Relaxed structures from a DFT study of these cases:
- an O vacancy with added F near the interface of amorphous HfO2 on amorphous InGaZnO4
- an O vacancy near the interface of amorphous HfO2 on amorphous InGaZnO4

They can include metastable forms and reference structures, such as a clean host or a free molecule. Learned potentials proposed many of the starting structures, and made any amorphous part.

A periodic cell (Ga20Hf40In20O159Zn20, charge +1, net moment 1 μB), relaxed in r2SCAN:
259
Lattice="11 0 0 0 11 0 0 0 26.3517" pbc="T T T"
O 7.875 1.005 0.055
O 6.076 8.362 0.102
In 1.749 9.286 0.247
O 4.406 5.693 0.423
O 5.207 0.056 0.455
Ga 0.88 4.354 0.727
O 3.466 8.245 0.678
O 10.342 5.565 0.801
In 9.479 2.16 0.896
Zn 5.258 2.002 1.006
O 0.232 7.93 1.122
O 7.636 9.757 1.533
Zn 6.996 7.507 1.619
O 7.209 5.429 1.682
In 4.853 9.56 1.833
O 0.762 10.287 1.843
In 1.901 1.043 1.911
In 9.71 9.558 1.854
O 0.879 2.907 2.042
O 1.853 5.426 1.958
Zn 7.283 0.575 2.073
O 3.689 2.143 2.191
Ga 9.029 5.511 2.199
In 3.685 6.58 2.218
O 6.686 2.421 2.331
O 8.809 7.453 2.305
Ga 0.702 6.812 2.521
O 9.277 0.846 2.637
O 9.261 3.663 2.638
O 5.385 7.752 2.807
O 3.217 10.459 2.828
Zn 2.892 3.758 2.856
Zn 6.23 4.2 2.891
O 2.028 7.857 3.182
O 4.513 4.822 3.392
O 5.854 10.873 3.397
O 10.477 5.939 3.621
Ga 1.615 9.653 3.563
Zn 4.24 0.955 3.718
In 0.114 3.86 3.818
Zn 8.164 2.467 3.856
O 10.363 9.302 3.924
O 1.236 0.66 4.083
In 9.136 7.614 4.505
In 10.208 0.39 4.59
O 2.005 4.062 4.604
O 7.655 6.017 4.575
In 5.828 7.223 4.801
Ga 6.855 10.406 4.837
O 3.73 6.759 4.917
O 6.777 3.303 5.027
O 7.329 8.688 4.993
O 8.184 0.705 5.226
O 10.198 2.632 5.197
O 3.758 1.791 5.393
O 2.093 9.507 5.408
In 3.791 4.69 5.462
Ga 7.269 4.829 5.931
Ga 3.001 8.032 5.967
In 2.036 0.66 6.088
Zn 5.476 2.147 6.064
O 5.986 0.096 6.326
O 5.623 5.582 6.384
O 9.928 7.559 6.46
O 10.976 10.792 6.513
O 4.729 8.479 6.667
Zn 0.388 8.862 6.739
Ga 10.639 3.049 6.938
Ga 7.797 0.993 7.085
O 1.813 7.459 7.243
O 0.086 4.788 7.32
O 8.373 4.907 7.403
Ga 4.873 10.148 7.446
O 3.28 4.399 7.546
Zn 1.805 5.604 7.506
Ga 9.781 6.118 7.538
O 1.026 1.955 7.64
O 6.505 2.238 7.712
O 3.151 10.747 7.726
O 9.224 2.175 7.788
Zn 5.329 6.959 7.772
O 8.505 10.633 8.115
In 10.453 0.438 8.502
O 7.007 7.338 8.648
O 0.65 9.566 8.849
In 7.817 3.47 8.957
O 5.724 10.412 9.04
Zn 2.168 2.23 9.121
Ga 4.371 4.459 9.102
In 7.548 9.208 9.226
O 4.201 6.369 9.281
O 10.239 6.714 9.286
Ga 2.442 9.988 9.291
Zn 5.572 1.359 9.391
O 4.029 2.669 9.574
O 6.144 4.594 9.713
Ga 10.916 8.346 10.04
O 3.703 8.903 10.097
O 2.246 0.478 10.309
O 7.22 1.951 10.327
O 9.23 3.932 10.44
O 10.138 1.033 10.504
In 6.311 6.595 10.49
O 9.297 9.07 10.597
Ga 9.629 5.685 10.694
Ga 3.197 7.165 10.73
O 1.549 2.755 10.967
O 1.407 7.879 11.047
O 6.578 8.838 11.125
O 2.911 5.29 11.233
Ga 4.983 9.86 11.182
In 8.314 0.463 11.294
O 5.188 0.698 11.393
O 8.156 6.391 11.535
Zn 0.736 0.684 11.598
In 3.472 1.844 11.619
Ga 1.455 4.353 11.751
Zn 6.279 2.647 11.946
O 10.95 5.336 11.901
O 4.822 6.727 12.019
In 9.624 3.075 12.335
O 4.662 3.442 12.519
In 8.575 8.504 12.553
O 0.367 10.038 12.575
Ga 4.065 5.175 12.755
O 4.26 9.388 12.821
O 7.834 2.067 12.936
Ga 1.06 8.391 12.951
O 8.277 10.531 13.132
O 2.658 0.989 13.333
O 10.865 1.72 13.292
O 10.377 7.568 13.317
Zn 7.714 5.833 13.373
O 1.966 6.797 13.463
Zn 5.493 8.075 13.472
O 1.425 4.024 13.6
O 9.404 4.532 13.825
O 7.28 7.623 13.85
Zn 10.396 10.819 13.992
Hf 0.097 5.793 14.052
Zn 3.275 10.309 14.172
Hf 1.573 2.192 14.507
O 6.858 4.605 14.482
O 4.015 5.395 14.597
Hf 7.59 0.977 14.746
O 1.796 8.923 14.79
O 5.857 2.246 15.301
Hf 2.851 7.176 15.318
O 4.7 7.974 15.274
O 9.201 0.034 15.494
O 0.86 0.408 15.604
Hf 5.24 4.144 15.621
O 9.776 6.099 15.645
O 8.679 2.459 15.732
O 3.251 2.579 15.704
Hf 8.532 4.466 15.808
O 1.333 5.818 15.792
O 6.328 10.804 15.792
O 3.75 10.491 16.049
O 0.624 2.905 16.214
Hf 4.696 1.144 16.621
Hf 10.233 1.372 16.676
Hf 5.58 9.125 16.678
Hf 1.175 9.674 16.791
O 6.836 4.981 16.93
O 7.319 8.194 17.05
O 2.443 8.025 17.153
O 10.67 8.167 17.169
Hf 0.017 6.154 17.3
Hf 2.224 3.332 17.485
O 4.353 4.117 17.468
O 9.764 4.482 17.502
O 10.486 10.647 17.808
O 4.915 7.525 17.966
O 5.98 1.597 18.107
Hf 8.952 8.863 18.146
O 3.451 1.876 18.23
Hf 6.544 6.448 18.29
O 9.406 1.948 18.41
O 1.663 5.086 18.379
O 2.16 10.336 18.357
O 5.044 10.086 18.467
O 7.944 10.509 18.662
O 1.056 2.351 18.841
Hf 3.437 8.627 19.031
Hf 5.179 3.215 19.23
O 8.187 7.204 19.198
Hf 10.19 3.641 19.343
O 10.571 6.071 19.342
Hf 9.65 0.386 19.739
O 5.725 5.287 19.658
Hf 6.338 0.321 19.814
Hf 2.531 0.831 19.78
O 1.634 7.859 19.763
O 9.945 9.14 19.948
O 8.641 4.613 20.237
O 6.823 2.536 20.25
Hf 1.385 5.868 20.32
O 4.564 1.335 20.42
O 0.544 0.207 20.644
O 4.239 7.616 20.643
O 3.031 9.986 20.639
O 4.03 3.844 20.766
O 9.748 2.215 20.854
O 0.484 4.12 20.899
Hf 9.243 6.472 20.908
O 8.098 0.232 21.043
Hf 0.709 9.159 21.111
O 6.012 9.872 21.43
O 2.295 1.979 21.492
Hf 4.646 5.724 21.578
O 0.11 7.003 21.721
Hf 7.691 3.537 21.758
O 8.013 7.744 21.869
Hf 0.424 2.257 21.986
O 2.539 5.954 21.959
O 6.531 5.193 22.171
Hf 4.198 9.206 22.259
Hf 4.161 2.346 22.354
Hf 7.923 9.714 22.4
O 2.075 8.682 22.6
O 10.113 9.539 22.581
O 8.931 5.355 22.716
O 4.066 0.216 22.847
O 6.221 2.467 22.894
O 5.107 7.34 23.065
O 4.172 4.296 23.201
O 8.791 2.801 23.34
Hf 1.545 6.94 23.439
O 0.628 0.793 23.504
Hf 7.231 6.66 23.515
O 0.467 3.391 23.621
O 8.517 0.032 24.032
O 7.229 8.708 24.088
O 3.305 2.119 24.331
Hf 9.705 4.379 24.411
Hf 10.405 10.399 24.419
O 3.987 9.232 24.498
O 6.131 0.286 24.551
Hf 7.321 1.967 24.584
O 0.095 6.003 24.554
O 2.962 6.325 24.692
Hf 4.141 0.213 24.871
O 5.912 5.797 24.868
O 0.62 8.608 24.899
Hf 1.226 2.025 25.067
O 8.548 6.291 25.107
Hf 4.001 4.323 25.175
Hf 4.605 7.387 25.32
O 5.579 3.057 25.745
O 8.242 3.575 25.669
Hf 10.17 7.251 25.847
Hf 7.266 9.989 25.778
O 9.292 9.198 25.907
O 10.791 0.764 25.959
O 10.756 3.286 25.98
O 2.265 3.685 26.027
O 2.394 0.361 26.116
Zn 6.804 4.77 26.269

A periodic cell (Ga20Hf40In20O159Zn20, charge +2), relaxed in r2SCAN:
259
Lattice="11 0 0 0 11 0 0 0 26.3517" pbc="T T T"
O 7.908 1.043 0.044
O 6.078 8.408 0.086
In 1.736 9.341 0.229
O 5.204 0.095 0.472
O 4.372 5.729 0.45
Ga 0.869 4.361 0.724
O 3.449 8.29 0.684
In 9.544 2.166 0.911
O 10.372 5.61 0.85
Zn 5.247 2.033 1.005
O 0.231 7.979 1.114
O 7.647 9.785 1.524
Zn 7.01 7.532 1.584
O 7.2 5.453 1.687
In 4.856 9.585 1.832
In 1.901 1.061 1.921
In 9.716 9.584 1.865
O 0.763 10.312 1.853
O 0.778 2.864 1.992
O 1.849 5.393 1.989
Zn 7.281 0.597 2.066
O 3.678 2.172 2.203
Ga 9.015 5.531 2.226
In 3.652 6.624 2.226
O 6.656 2.428 2.345
O 8.815 7.48 2.302
Ga 0.676 6.805 2.48
O 9.248 3.681 2.639
O 9.273 0.862 2.653
O 5.39 7.765 2.772
O 3.222 10.468 2.838
Zn 2.956 3.797 2.879
Zn 6.22 4.215 2.88
O 2.006 7.848 3.159
O 5.869 10.869 3.411
O 4.539 4.889 3.45
O 10.482 5.953 3.632
Ga 1.638 9.641 3.584
Zn 4.258 0.958 3.713
Zn 8.175 2.456 3.839
In 0.128 3.874 3.789
O 10.372 9.309 3.935
O 1.246 0.635 4.101
O 7.72 5.995 4.524
In 9.164 7.622 4.517
In 10.215 0.392 4.603
O 2.022 4.031 4.587
In 5.851 7.186 4.724
O 3.739 6.844 4.941
Ga 6.863 10.391 4.853
O 6.804 3.278 5.026
O 7.327 8.664 5.003
O 8.193 0.692 5.232
O 10.218 2.646 5.177
O 3.77 1.756 5.392
In 3.718 4.811 5.508
O 2.127 9.472 5.45
Ga 7.311 4.814 5.876
In 2.062 0.644 6.085
Zn 5.461 2.184 6.056
Ga 3.063 8.037 6.112
O 5.697 5.621 6.312
O 6.008 0.107 6.35
O 9.962 7.538 6.478
O 0.002 10.757 6.507
Zn 0.439 8.823 6.741
O 4.795 8.49 6.761
Ga 10.664 3.057 6.913
Ga 7.75 0.985 7.086
O 0.1 4.777 7.375
O 8.364 4.908 7.399
O 1.877 7.466 7.387
O 3.346 4.488 7.533
Ga 4.917 10.161 7.499
O 1.023 1.938 7.596
Ga 9.793 6.111 7.573
O 9.229 2.164 7.745
O 6.476 2.286 7.711
Zn 5.684 6.99 7.701
O 3.202 10.818 7.755
Zn 1.784 5.615 7.914
O 8.493 10.592 8.041
In 10.416 0.395 8.447
O 7.281 7.251 8.739
O 0.669 9.559 8.846
In 7.893 3.455 8.906
Zn 2.041 2.255 9.14
O 5.795 10.416 9.078
Ga 4.22 4.559 9.218
O 4.635 6.44 9.235
O 10.333 6.659 9.315
In 7.614 9.204 9.251
Ga 2.428 10.068 9.273
Zn 5.509 1.4 9.405
O 3.908 2.723 9.6
O 2.466 5.49 9.938
Ga 10.982 8.306 10.022
O 3.696 8.984 10.044
O 7.278 1.878 10.162
O 6.122 4.427 10.165
O 2.099 0.502 10.343
O 10.147 0.929 10.438
Ga 3.25 7.21 10.441
O 9.196 3.957 10.496
O 9.349 8.988 10.54
In 6.362 6.6 10.6
Ga 9.68 5.705 10.766
O 1.246 2.847 10.891
O 1.463 7.917 11.095
O 6.568 8.77 11.104
Ga 5.027 9.881 11.146
O 5.008 0.741 11.27
Ga 1.78 4.512 11.346
In 8.387 0.804 11.478
Zn 6.549 3.142 11.534
Zn 0.612 0.37 11.636
In 3.312 1.856 11.616
O 8.222 6.376 11.655
O 0.159 5.282 11.83
O 4.537 6.757 11.841
O 3.472 4.007 12.111
In 10.324 3.218 12.167
In 8.646 8.495 12.456
O 0.075 9.801 12.631
O 7.309 2.161 12.928
O 4.463 9.51 12.894
Ga 3.764 5.567 12.982
Ga 1.038 8.249 12.951
O 8.043 10.53 13.005
O 10.565 1.441 13.149
O 2.448 0.929 13.264
O 2.188 6.525 13.402
O 10.454 7.322 13.356
O 1.122 3.731 13.607
Zn 8.124 5.91 13.737
Zn 5.699 8.369 13.724
O 9.519 4.471 13.823
O 7.402 7.667 13.86
Zn 10.033 10.636 13.996
Hf 0.298 5.586 14.115
Zn 3.277 10.31 14.134
Hf 1.272 1.967 14.548
Hf 7.157 0.947 14.627
O 1.891 8.74 14.627
O 4.355 5.515 14.704
O 5.383 2.208 15.19
O 7.297 4.872 15.191
Hf 3.054 7.216 15.386
O 8.679 10.789 15.417
O 0.417 0.201 15.495
O 4.8 8.189 15.47
Hf 5.552 4.156 15.552
O 8.193 2.276 15.727
O 5.866 10.787 15.739
O 1.666 5.693 15.801
O 10.162 5.896 15.82
O 2.667 2.505 15.929
O 10.825 2.689 15.888
O 3.059 10.713 16.018
Hf 9.126 4.15 16.061
Hf 9.734 1.07 16.549
Hf 4.396 1.083 16.678
Hf 1.229 9.732 16.741
O 7.529 7.761 16.955
Hf 5.994 9.081 16.998
O 10.743 8.203 17.081
O 2.386 7.904 17.165
O 5.404 4.449 17.431
Hf 0.5 6.34 17.391
Hf 1.691 3.286 17.577
O 10.834 4.286 17.626
O 8.235 4.672 17.783
O 10.264 10.556 17.806
O 5.852 1.567 18.046
O 5.144 7.568 18.109
Hf 8.994 8.692 18.149
O 9.216 1.927 18.314
O 3.415 2.273 18.331
Hf 6.763 6.156 18.291
O 7.465 10.059 18.285
O 4.79 10.189 18.363
O 2.032 10.311 18.408
O 2.056 5.13 18.528
O 0.906 1.95 18.764
Hf 3.489 8.574 19.067
Hf 5.202 3.254 19.228
Hf 9.761 3.723 19.267
O 10.555 6.185 19.279
O 8.116 7.223 19.333
Hf 6.291 0.314 19.707
Hf 9.854 0.422 19.683
O 1.656 7.8 19.724
Hf 2.551 0.842 19.778
O 5.778 5.334 19.799
O 9.991 9.121 19.916
O 6.824 2.542 20.221
O 4.563 1.304 20.405
O 8.53 4.758 20.411
Hf 1.36 5.799 20.351
O 3.017 9.965 20.625
O 8.144 0.076 20.684
O 0.587 0.201 20.721
O 0.328 4.098 20.699
O 4.232 7.652 20.706
O 9.702 2.2 20.779
O 4.12 3.847 20.823
Hf 9.257 6.589 20.963
Hf 0.764 9.127 21.088
O 2.265 2.064 21.413
O 6.001 9.959 21.411
Hf 4.643 5.75 21.625
O 0.135 7.048 21.744
Hf 7.553 3.601 21.81
Hf 0.378 2.316 21.917
O 7.987 7.817 21.897
O 2.512 5.928 21.974
O 6.489 5.237 22.315
Hf 4.198 9.239 22.285
Hf 7.917 9.786 22.337
Hf 4.133 2.365 22.361
O 10.103 9.584 22.536
O 2.096 8.691 22.603
O 8.918 5.508 22.795
O 4.032 0.245 22.85
O 6.173 2.464 22.899
O 5.097 7.407 23.11
O 4.146 4.316 23.235
O 8.743 2.882 23.291
O 0.597 0.863 23.462
O 0.432 3.456 23.548
Hf 1.537 6.965 23.461
Hf 7.231 6.746 23.576
O 8.514 0.131 23.945
O 7.245 8.805 24.065
O 3.272 2.14 24.318
Hf 9.689 4.431 24.393
Hf 10.389 10.446 24.369
O 3.962 9.281 24.522
O 6.122 0.331 24.571
Hf 7.324 2.001 24.596
O 0.08 6.045 24.575
O 2.95 6.351 24.705
Hf 4.13 0.257 24.884
O 5.895 5.86 24.911
O 0.614 8.648 24.877
Hf 1.209 2.067 25.027
Hf 3.995 4.36 25.203
O 8.514 6.362 25.194
Hf 4.575 7.43 25.345
O 8.231 3.62 25.638
O 5.569 3.085 25.749
Hf 7.267 10.029 25.773
O 10.798 0.795 25.926
O 10.742 3.332 25.937
Hf 10.164 7.303 25.859
O 9.293 9.261 25.875
O 2.253 3.708 26.021
O 2.388 0.41 26.122
Zn 6.822 4.816 26.264

A periodic cell (Ga20Hf40In20O159Zn20, charge +2), relaxed in r2SCAN:
259
Lattice="11 0 0 0 11 0 0 0 26.3517" pbc="T T T"
O 7.869 1.002 0.059
O 6.072 8.362 0.11
In 1.746 9.284 0.244
O 4.402 5.692 0.439
O 5.209 0.052 0.46
Ga 0.884 4.353 0.729
O 3.461 8.243 0.691
O 10.35 5.57 0.817
In 9.477 2.158 0.89
Zn 5.264 1.996 1.002
O 0.227 7.935 1.124
O 7.641 9.75 1.538
Zn 7.001 7.511 1.623
O 7.214 5.429 1.68
In 4.853 9.554 1.836
O 0.764 10.286 1.849
In 1.908 1.039 1.905
In 9.713 9.552 1.856
O 0.888 2.905 2.046
O 1.855 5.422 1.965
Zn 7.286 0.569 2.071
O 3.693 2.14 2.188
Ga 9.031 5.509 2.208
In 3.685 6.581 2.234
O 6.681 2.412 2.349
O 8.811 7.449 2.321
Ga 0.698 6.807 2.515
O 9.276 0.847 2.639
O 9.263 3.661 2.642
O 5.394 7.749 2.815
O 3.221 10.458 2.834
Zn 2.889 3.752 2.85
Zn 6.226 4.2 2.862
O 2.019 7.85 3.192
O 4.517 4.801 3.394
O 5.862 10.866 3.4
O 10.482 5.935 3.631
Ga 1.616 9.65 3.557
Zn 4.254 0.957 3.708
In 0.12 3.86 3.814
Zn 8.159 2.473 3.856
O 10.365 9.301 3.93
O 1.24 0.665 4.084
In 9.146 7.608 4.517
In 10.211 0.394 4.576
O 2.01 4.062 4.61
O 7.664 6.014 4.593
In 5.845 7.223 4.809
Ga 6.867 10.402 4.835
O 3.749 6.755 4.89
O 7.342 8.686 5.011
O 6.789 3.298 5.052
O 8.193 0.699 5.235
O 10.207 2.636 5.195
O 3.774 1.794 5.387
In 3.803 4.69 5.448
O 2.1 9.503 5.402
Ga 7.274 4.829 5.949
Ga 3.009 8.021 5.938
In 2.049 0.66 6.07
Zn 5.49 2.137 6.061
O 5.99 0.09 6.322
O 5.625 5.581 6.39
O 9.931 7.544 6.479
O 10.981 10.77 6.489
O 4.733 8.463 6.662
Zn 0.406 8.838 6.718
Ga 10.649 3.045 6.934
Ga 7.796 0.987 7.088
O 1.823 7.428 7.203
O 0.093 4.776 7.357
O 8.383 4.901 7.418
Ga 4.867 10.137 7.426
O 3.3 4.382 7.517
Zn 1.82 5.58 7.481
O 1.044 1.948 7.609
Ga 9.791 6.111 7.57
O 6.509 2.232 7.716
O 3.15 10.742 7.703
O 9.232 2.167 7.775
Zn 5.308 6.948 7.796
O 8.487 10.635 8.138
In 10.471 0.408 8.443
O 6.976 7.313 8.68
O 0.668 9.546 8.821
In 7.836 3.447 8.961
O 5.706 10.403 9.024
Zn 2.172 2.222 9.108
Ga 4.392 4.441 9.079
In 7.512 9.19 9.212
O 4.182 6.331 9.282
O 10.23 6.718 9.316
Ga 2.447 9.993 9.277
Zn 5.578 1.344 9.386
O 4.043 2.663 9.545
O 6.159 4.568 9.702
Ga 10.905 8.367 10.032
O 3.696 8.887 10.062
O 2.281 0.49 10.285
O 7.275 1.869 10.296
O 10.252 1.045 10.405
O 9.146 3.975 10.502
In 6.346 6.541 10.549
O 9.292 9.164 10.548
Ga 3.192 7.161 10.722
Ga 9.567 5.732 10.751
O 1.582 2.791 10.942
O 1.38 7.847 11.035
O 6.562 8.881 11.123
In 8.482 0.479 11.235
Ga 4.955 9.875 11.169
O 2.891 5.322 11.27
O 5.177 0.715 11.38
O 8.166 6.538 11.547
Zn 0.787 0.71 11.591
In 3.481 1.884 11.619
Ga 1.447 4.368 11.774
Zn 6.304 2.611 11.89
O 10.875 5.264 11.96
O 4.816 6.743 12.018
In 9.606 3.159 12.402
O 4.713 3.474 12.451
In 8.509 8.465 12.47
O 0.424 10.036 12.531
Ga 4.074 5.173 12.764
O 4.138 9.399 12.766
Ga 1.056 8.383 12.937
O 7.829 2.138 12.95
O 8.378 10.582 13.044
O 10.856 1.702 13.221
O 2.646 1.02 13.319
O 10.341 7.594 13.319
Zn 5.384 8.097 13.433
O 1.93 6.792 13.474
O 1.494 4.033 13.603
Zn 10.404 10.786 13.936
O 7.178 8.191 13.967
O 9.673 4.308 14.104
Hf 0.045 5.818 14.069
Zn 3.231 10.337 14.171
Hf 1.528 2.205 14.494
O 4.035 5.411 14.605
Hf 7.624 0.94 14.689
O 7.014 5.172 14.768
O 1.806 8.921 14.804
O 5.882 2.436 15.278
Zn 7.813 7.05 15.257
Hf 2.83 7.16 15.32
O 4.67 7.987 15.284
O 9.201 10.965 15.449
O 0.835 0.366 15.583
O 3.15 2.494 15.729
Hf 5.393 4.327 15.68
O 9.615 6.243 15.68
O 8.625 2.366 15.773
Hf 8.587 4.376 15.841
O 1.249 5.83 15.785
O 6.319 10.895 15.782
O 3.822 10.517 16.04
O 0.578 2.855 16.229
Hf 4.7 1.257 16.555
Hf 10.212 1.311 16.658
Hf 5.545 9.19 16.651
Hf 1.171 9.666 16.789
O 7.362 8.124 16.91
O 6.903 4.885 17.173
O 2.427 7.997 17.16
O 10.658 8.191 17.168
Hf 0.016 6.191 17.342
O 4.351 4.12 17.43
Hf 2.196 3.315 17.475
O 9.831 4.508 17.484
O 10.48 10.635 17.823
O 4.948 7.537 17.934
O 5.952 1.594 18.09
O 3.457 1.904 18.24
Hf 8.963 8.872 18.175
O 2.179 10.338 18.336
O 9.422 1.952 18.402
O 1.646 5.098 18.373
Hf 6.516 6.42 18.397
O 5.066 10.035 18.495
O 7.926 10.496 18.627
O 1.063 2.355 18.868
Hf 3.442 8.614 19.034
Hf 5.16 3.207 19.224
O 8.159 7.243 19.212
Hf 10.19 3.641 19.343
O 10.563 6.103 19.357
Hf 9.647 0.399 19.741
O 5.662 5.288 19.725
Hf 6.317 0.308 19.801
Hf 2.528 0.835 19.77
O 1.626 7.86 19.763
O 9.944 9.14 19.948
O 6.809 2.54 20.238
O 8.633 4.628 20.226
Hf 1.383 5.871 20.33
O 4.559 1.317 20.416
O 0.533 0.208 20.637
O 4.232 7.605 20.641
O 3.013 9.977 20.636
O 4.017 3.818 20.782
O 9.739 2.22 20.853
O 0.471 4.126 20.898
Hf 9.243 6.479 20.932
O 8.085 0.22 21.019
Hf 0.719 9.164 21.119
O 6.004 9.869 21.432
O 2.289 1.962 21.499
Hf 4.626 5.707 21.614
Hf 7.679 3.536 21.748
O 0.11 7.008 21.732
O 8.002 7.747 21.875
Hf 0.422 2.252 21.985
O 2.527 5.948 21.973
O 6.528 5.186 22.19
Hf 4.19 9.202 22.262
Hf 4.156 2.335 22.358
Hf 7.911 9.719 22.402
O 2.073 8.681 22.607
O 10.106 9.543 22.577
O 8.934 5.363 22.717
O 4.061 0.205 22.85
O 6.218 2.458 22.889
O 5.099 7.338 23.073
O 4.166 4.286 23.216
O 8.781 2.806 23.333
O 0.621 0.791 23.503
Hf 7.223 6.661 23.524
Hf 1.538 6.942 23.455
O 0.465 3.387 23.62
O 8.511 0.038 24.029
O 7.224 8.709 24.092
O 3.301 2.108 24.335
Hf 9.704 4.371 24.407
Hf 10.398 10.398 24.417
O 3.976 9.227 24.508
O 6.127 0.282 24.554
Hf 7.316 1.963 24.58
O 0.089 5.998 24.561
O 2.957 6.322 24.704
Hf 4.137 0.207 24.875
O 5.904 5.798 24.877
O 0.615 8.601 24.899
Hf 1.225 2.022 25.067
O 8.54 6.282 25.117
Hf 4.004 4.321 25.192
Hf 4.597 7.386 25.333
O 5.584 3.055 25.748
O 8.248 3.565 25.672
Hf 7.262 9.987 25.782
Hf 10.164 7.247 25.851
O 9.288 9.196 25.906
O 10.788 0.763 25.96
O 10.758 3.289 25.983
O 2.269 3.676 26.035
O 2.39 0.356 26.122
Zn 6.822 4.776 26.26
